Relaxed structures: Fm-3m LaS(100) on I-42d MgSiAs2(001)

2 cells of LaS(100) on 1 of MgSiAs2(001), with [010] along [100]; the film is strained by +0.6% and +0.6% in the plane and −0.1% along its normal. The learned potential PET-MAD placed the film on the substrate, for up to three pairs of terminations. DFT then relaxed up to 6 Å on each side of the interface, with the rest of the substrate held and the rest of the film rigid, and the same atoms of each slab alone.

The strained slab of Fm-3m LaS(100) alone (8 La and 8 S atoms), relaxed in r2SCAN+rVV10:
16
Lattice="5.9008 0 0 0 5.9008 0 0 0 22.4" pbc="T T F"
S 5.158 0.79 6.714
S 2.207 3.741 6.714
La 2.207 0.79 6.958
La 5.158 3.741 6.958
La 5.158 0.79 9.739
La 2.208 3.74 9.739
S 2.208 0.79 9.754
S 5.159 3.74 9.754
La 2.209 0.789 12.662
S 5.157 0.789 12.651
S 2.207 3.739 12.651
La 5.16 3.74 12.662
La 5.156 0.789 15.449
La 2.206 3.74 15.449
S 2.206 0.789 15.697
S 5.157 3.739 15.697
